Relaxed surfaces of HfZr4N (C2/c)

Miller indices refer to the conventional cell with roughly a = 14.3 Å, b = 5.7 Å, c = 6.1 Å, beta = 104.4°. A slab's termination, or an adsorbate's site, needn't be the most stable one. Unless it was free, the lattice is the bulk crystal's, which may come from another functional.

A (20-1) slab (8 Hf, 8 N and 32 Zr atoms), relaxed in RPBE:
48
Lattice="8.7006 0 0 -3.7261 10.7607 0 0 0 25.438" pbc="T T F"
N 5.614 6.475 7.848
Zr 6.095 4.686 8.734
Zr 3.778 6.894 8.732
Zr -1.894 7.855 8.764
Zr 1.306 8.918 8.836
Zr 5.525 1.481 8.893
Zr 3.113 3.539 8.859
Zr 4.309 10.028 8.891
Hf 2.413 0.396 9.003
Zr 0.042 2.47 8.981
Hf 0.605 5.696 9.018
N 4.937 3.232 10.104
N 3.099 8.602 10.112
Zr 6.793 2.938 11.318
Hf 0.56 0.676 11.433
Zr 3.779 1.756 11.408
Zr 1.272 3.952 11.416
Zr 4.301 4.97 11.354
Hf -1.278 6.099 11.351
Zr 1.944 7.141 11.373
Zr 4.93 8.297 11.367
Zr -0.585 9.346 11.391
Zr 2.437 10.356 11.368
N 4.357 -0.001 12.718
N 2.481 5.381 12.72
Zr 5.566 1.428 14.022
Zr 3.058 3.625 14.031
Hf 6.277 4.704 14.005
Zr 3.697 6.795 14.047
Zr 2.536 0.41 14.084
Zr 0.044 2.442 14.12
Zr 0.674 5.785 14.07
Zr -1.818 7.844 14.071
Zr 1.167 9 14.065
Hf 4.39 10.042 14.088
N 1.901 2.148 15.334
N 0.012 7.54 15.326
Hf 4.425 4.984 16.435
Hf 2.507 10.445 16.42
Zr 6.795 2.91 16.457
Zr 1.312 3.899 16.545
Zr -1.197 6.113 16.547
Zr 3.724 1.841 16.579
Zr 1.805 7.223 16.602
Zr 0.742 0.695 16.704
Zr 5.006 8.286 16.674
Zr -0.666 9.247 16.706
N -2.503 9.666 17.59

A (20-1) slab with CO added as an adsorbate (1 C, 8 Hf, 8 N, 1 O and 32 Zr atoms), relaxed in RPBE with the first 25 atoms held:
50
Lattice="8.7006 0 0 -3.7261 10.7607 0 0 0 25.438" pbc="T T F"
N 5.614 6.475 6.598
Zr 6.095 4.686 7.484
Zr 3.778 6.894 7.482
Zr -1.894 7.855 7.514
Zr 5.525 1.481 7.643
Zr 3.113 3.539 7.609
Zr 1.306 8.918 7.586
Zr 4.309 10.028 7.641
Zr 0.042 2.47 7.731
Hf 2.413 0.396 7.753
Hf 0.605 5.696 7.768
N 4.937 3.232 8.854
N 3.099 8.602 8.862
Zr 6.793 2.938 10.068
Zr 4.301 4.97 10.104
Hf -1.278 6.099 10.101
Zr 1.944 7.141 10.123
Zr 4.93 8.297 10.117
Zr -0.585 9.346 10.141
Zr 2.437 10.356 10.118
Hf 0.56 0.676 10.183
Zr 3.779 1.756 10.158
Zr 1.272 3.952 10.166
N 4.357 -0.001 11.468
N 2.481 5.381 11.47
Zr 5.566 1.44 12.745
Hf 6.315 4.662 12.721
Zr 2.511 0.428 12.825
Zr 3.062 3.627 12.784
Zr 0.683 5.789 12.804
Zr 3.703 6.791 12.786
Zr -1.863 7.824 12.8
Zr 1.146 9.016 12.821
Zr 0.055 2.47 12.916
Hf 4.406 10.021 12.866
N -0.031 7.557 14.049
N 1.902 2.18 14.129
Zr 6.82 2.809 15.228
Hf 4.534 4.89 15.204
Zr -1.177 6.05 15.225
Hf 2.499 10.471 15.161
Zr 3.764 1.718 15.279
Zr 1.502 3.968 15.399
Zr 1.719 7.201 15.38
Zr 0.738 0.706 15.494
Zr -0.744 9.232 15.472
Zr 4.946 8.224 15.619
C 3.693 6.612 16.287
N -2.523 9.705 16.415
O 2.791 5.552 16.526

A (20-1) slab with CO added as an adsorbate (1 C, 8 Hf, 8 N, 1 O and 32 Zr atoms), relaxed in RPBE with the first 25 atoms held:
50
Lattice="8.7006 0 0 -3.7261 10.7607 0 0 0 25.438" pbc="T T F"
N 5.614 6.475 6.598
Zr 6.095 4.686 7.484
Zr 3.778 6.894 7.482
Zr -1.894 7.855 7.514
Zr 5.525 1.481 7.643
Zr 3.113 3.539 7.609
Zr 1.306 8.918 7.586
Zr 4.309 10.028 7.641
Zr 0.042 2.47 7.731
Hf 2.413 0.396 7.753
Hf 0.605 5.696 7.768
N 4.937 3.232 8.854
N 3.099 8.602 8.862
Zr 6.793 2.938 10.068
Zr 4.301 4.97 10.104
Hf -1.278 6.099 10.101
Zr 1.944 7.141 10.123
Zr 4.93 8.297 10.117
Zr -0.585 9.346 10.141
Zr 2.437 10.356 10.118
Hf 0.56 0.676 10.183
Zr 3.779 1.756 10.158
Zr 1.272 3.952 10.166
N 4.357 -0.001 11.468
N 2.481 5.381 11.47
Zr 5.565 1.448 12.743
Hf 6.297 4.663 12.734
Zr 3.718 6.833 12.744
Zr 2.523 0.419 12.831
Zr 3.05 3.631 12.797
Zr 0.678 5.805 12.784
Zr -1.864 7.834 12.807
Zr 1.147 9.01 12.818
Zr 0.051 2.488 12.941
Hf 4.411 10.01 12.86
N 1.898 2.176 14.141
N -0.021 7.555 14.063
Zr 6.777 2.835 15.241
Hf 4.454 4.978 15.209
Zr -1.163 6.047 15.225
Hf 2.517 10.497 15.15
Zr 3.753 1.765 15.298
Zr 1.766 7.19 15.379
Zr 0.735 0.673 15.455
Zr 1.518 4.02 15.523
Zr -0.751 9.217 15.467
Zr 4.902 8.186 15.662
N -2.569 9.633 16.385
C 2.705 5.501 16.498
O 3.618 6.563 16.647

A (20-1) slab with CO added as an adsorbate (1 C, 8 Hf, 8 N, 1 O and 32 Zr atoms), relaxed in RPBE with the first 25 atoms held:
50
Lattice="8.7006 0 0 -3.7261 10.7607 0 0 0 25.438" pbc="T T F"
N 5.614 6.475 6.598
Zr 6.095 4.686 7.484
Zr 3.778 6.894 7.482
Zr -1.894 7.855 7.514
Zr 5.525 1.481 7.643
Zr 3.113 3.539 7.609
Zr 1.306 8.918 7.586
Zr 4.309 10.028 7.641
Zr 0.042 2.47 7.731
Hf 2.413 0.396 7.753
Hf 0.605 5.696 7.768
N 4.937 3.232 8.854
N 3.099 8.602 8.862
Zr 6.793 2.938 10.068
Zr 4.301 4.97 10.104
Hf -1.278 6.099 10.101
Zr 1.944 7.141 10.123
Zr 4.93 8.297 10.117
Zr -0.585 9.346 10.141
Zr 2.437 10.356 10.118
Hf 0.56 0.676 10.183
Zr 3.779 1.756 10.158
Zr 1.272 3.952 10.166
N 4.357 -0.001 11.468
N 2.481 5.381 11.47
Hf 6.243 4.661 12.746
Zr 5.586 1.41 12.767
Zr 0.135 2.438 12.833
Zr 3.089 3.641 12.759
Zr 0.664 5.775 12.85
Zr 3.657 6.855 12.751
Zr -1.828 7.827 12.834
Zr 1.163 8.978 12.799
Hf 4.41 10.107 12.824
Zr 2.579 0.407 12.865
N 1.979 2.145 14.102
N -0.021 7.519 14.097
Zr 6.965 2.761 15.232
Hf 4.254 5.143 15.216
Hf 2.5 10.398 15.15
Zr 1.302 3.904 15.28
Zr 3.796 2.028 15.371
Zr -1.283 6.041 15.384
Zr 1.767 7.262 15.384
Zr 4.97 8.36 15.365
Zr -0.66 9.257 15.436
Zr 0.794 0.722 15.49
C 6.132 4.559 16.249
N -2.489 9.656 16.335
O 5.212 3.508 16.462
